Relaxed structures: Fm-3m RbCl(110) on I-42d CuGaSe2(110)

3 cells of RbCl(110) on 2 of CuGaSe2(110), with [1-1-2] along [1-10]; the film is strained by −1.4% and −2.7% in the plane and +1.8% along its normal. The learned potential PET-MAD placed the film on the substrate, for up to three pairs of terminations. DFT then relaxed up to 6 Å on each side of the interface, with the rest of the substrate held and the rest of the film rigid, and the same atoms of each slab alone.

The interface (24 Cl, 24 Cu, 24 Ga, 24 Rb and 48 Se atoms), relaxed in r2SCAN+rVV10:
144
Lattice="4.6083 6.4309 0 -8.9742 6.4309 0 0 0 56" pbc="T T F"
Se -3.401 2.473 7.23
Se -5.584 8.904 7.23
Se -7.938 5.701 7.571
Se -1.146 5.7 7.571
Cu -1.494 3.41 8.175
Ga -5.898 6.819 8.15
Ga 0.893 6.819 8.15
Cu -3.676 9.841 8.175
Cu -6.474 9.459 9.371
Cu 0.317 9.459 9.371
Se 0.098 2.423 9.584
Se -4.485 5.522 9.58
Se 2.306 5.522 9.58
Ga -2.25 6.434 9.569
Ga 4.541 6.435 9.569
Se -2.085 8.853 9.584
Ga -1.067 3.226 11.539
Cu -5.586 6.423 11.525
Cu 1.205 6.423 11.525
Se -5.537 8.832 11.515
Se 1.254 8.832 11.515
Ga -3.25 9.657 11.539
Se -7.863 5.647 11.559
Se -1.071 5.647 11.559
Cu 0 0 13.518
Se 0.021 2.399 13.534
Ga -4.487 3.215 13.518
Ga 2.304 3.215 13.518
Se -4.448 5.639 13.503
Se 2.343 5.639 13.503
Cu -2.183 6.431 13.518
Se -2.161 8.83 13.534
Se -3.356 2.424 15.511
Cu -1.091 3.215 15.496
Se -1.07 5.615 15.481
Ga -5.579 6.431 15.496
Ga 1.213 6.431 15.496
Se -5.539 8.855 15.511
Cu -3.274 9.646 15.496
Se -3.253 12.045 15.481
Ga 0 0 17.474
Se 0.039 2.424 17.459
Cu -4.487 3.215 17.474
Cu 2.304 3.215 17.474
Se -4.466 5.615 17.489
Se 2.326 5.615 17.489
Ga -2.183 6.431 17.474
Se -2.144 8.855 17.459
Se -5.557 8.83 19.437
Se 1.234 8.83 19.437
Ga -1.091 3.215 19.452
Se -7.843 5.639 19.467
Se -1.052 5.639 19.467
Cu -5.579 6.431 19.452
Cu 1.213 6.431 19.452
Ga -3.274 9.646 19.452
Cu 0 0 21.43
Se 0.021 2.399 21.445
Ga -4.487 3.215 21.43
Ga 2.304 3.215 21.43
Se -4.448 5.639 21.414
Se 2.343 5.639 21.414
Cu -2.183 6.431 21.43
Se -2.161 8.83 21.445
Se -3.356 2.424 23.423
Cu -1.091 3.215 23.408
Se -1.07 5.615 23.392
Ga -5.579 6.431 23.408
Ga 1.213 6.431 23.408
Se -5.539 8.855 23.423
Cu -3.274 9.646 23.408
Se -3.253 12.045 23.392
Se 0.035 2.429 25.352
Cu 2.297 3.214 25.388
Se -4.452 5.611 25.409
Se 2.345 5.609 25.416
Ga -8.959 6.438 25.382
Ga -2.165 6.437 25.38
Se -2.175 8.861 25.372
Cu 0.094 9.639 25.39
Ga -1.099 3.238 27.343
Se -0.951 5.655 27.336
Se 1.256 8.732 27.294
Ga -3.387 9.625 27.349
Se -7.805 5.625 27.364
Se -5.634 8.771 27.364
Cu -5.437 6.348 27.496
Cu 1.434 6.31 27.541
Cu 4.089 6.513 28.737
Cu -2.618 6.576 28.7
Ga -4.78 3.491 28.76
Se -0.066 2.375 29.32
Ga 2.193 3.304 29.29
Se -2.238 8.856 29.341
Se -4.53 5.625 29.58
Se 2.179 5.633 29.693
Cl -5.96 8.75 31.162
Rb -4.066 11.235 31.974
Rb -1.901 2.504 32.167
Rb -3.117 6.953 32.388
Cl -0.11 7.805 32.409
Cl -5.914 5.675 32.83
Cl 3.795 6.869 34.461
Cl -2.165 4.629 34.607
Rb 0.798 5.79 34.656
Rb -6.747 7.932 34.682
Cl -3.773 9.082 34.668
Rb -0.65 9.928 34.763
Rb -1.508 2.538 37.025
Cl 1.524 3.61 37.025
Cl -5.995 5.754 37.025
Rb -2.963 6.826 37.025
Cl 0.069 7.897 37.025
Rb -4.418 11.113 37.025
Cl -2.235 4.682 39.385
Rb 0.796 5.754 39.385
Cl 3.828 6.826 39.385
Rb -6.722 7.897 39.385
Cl -3.691 8.969 39.385
Rb -0.659 10.041 39.385
Rb -1.508 2.538 41.745
Cl 1.524 3.61 41.745
Cl -5.995 5.754 41.745
Rb -2.963 6.826 41.745
Cl 0.069 7.897 41.745
Rb -4.418 11.113 41.745
Cl -2.235 4.682 44.105
Rb 0.796 5.754 44.105
Cl 3.828 6.826 44.105
Rb -6.722 7.897 44.105
Cl -3.691 8.969 44.105
Rb -0.659 10.041 44.105
Rb -1.499 2.541 46.487
Cl 1.532 3.615 46.513
Cl -5.987 5.758 46.513
Rb -2.954 6.828 46.487
Cl 0.076 7.902 46.513
Rb -4.41 11.115 46.487
Cl -2.232 4.68 48.766
Rb 0.797 5.753 48.762
Cl 3.831 6.824 48.766
Rb -6.722 7.897 48.762
Cl -3.687 8.967 48.766
Rb -0.658 10.041 48.762

The strained slab of Fm-3m RbCl(110) alone (24 Cl and 24 Rb atoms), relaxed in r2SCAN+rVV10:
48
Lattice="4.6083 6.4309 0 -8.9742 6.4309 0 0 0 30.24" pbc="T T F"
Rb -1.504 2.553 6.939
Cl 1.532 3.614 6.914
Cl -5.984 5.758 6.911
Rb -2.953 6.826 6.943
Cl 0.082 7.9 6.915
Rb -4.412 11.113 6.937
Cl -2.229 4.687 9.196
Rb 0.808 5.761 9.194
Cl 3.838 6.834 9.189
Rb -6.709 7.899 9.191
Cl -3.682 8.977 9.188
Rb -0.652 10.048 9.192
Rb -1.509 2.542 11.588
Cl 1.522 3.614 11.588
Cl -5.997 5.757 11.588
Rb -2.965 6.829 11.588
Cl 0.067 7.901 11.588
Rb -4.42 11.116 11.588
Cl -2.237 4.686 13.948
Rb 0.795 5.757 13.948
Cl 3.826 6.829 13.948
Rb -6.724 7.901 13.948
Cl -3.692 8.973 13.948
Rb -0.661 10.045 13.948
Rb -1.509 2.542 16.308
Cl 1.522 3.614 16.308
Cl -5.997 5.757 16.308
Rb -2.965 6.829 16.308
Cl 0.067 7.901 16.308
Rb -4.42 11.116 16.308
Cl -2.237 4.686 18.668
Rb 0.795 5.757 18.668
Cl 3.826 6.829 18.668
Rb -6.724 7.901 18.668
Cl -3.692 8.973 18.668
Rb -0.661 10.045 18.668
Rb -1.501 2.544 21.05
Rb -2.956 6.831 21.05
Rb -4.411 11.119 21.05
Cl 1.53 3.618 21.076
Cl -5.989 5.762 21.076
Cl 0.075 7.905 21.076
Cl -2.234 4.684 23.329
Rb 0.795 5.757 23.325
Cl 3.83 6.827 23.329
Rb -6.723 7.901 23.325
Cl -3.689 8.971 23.329
Rb -0.66 10.044 23.325
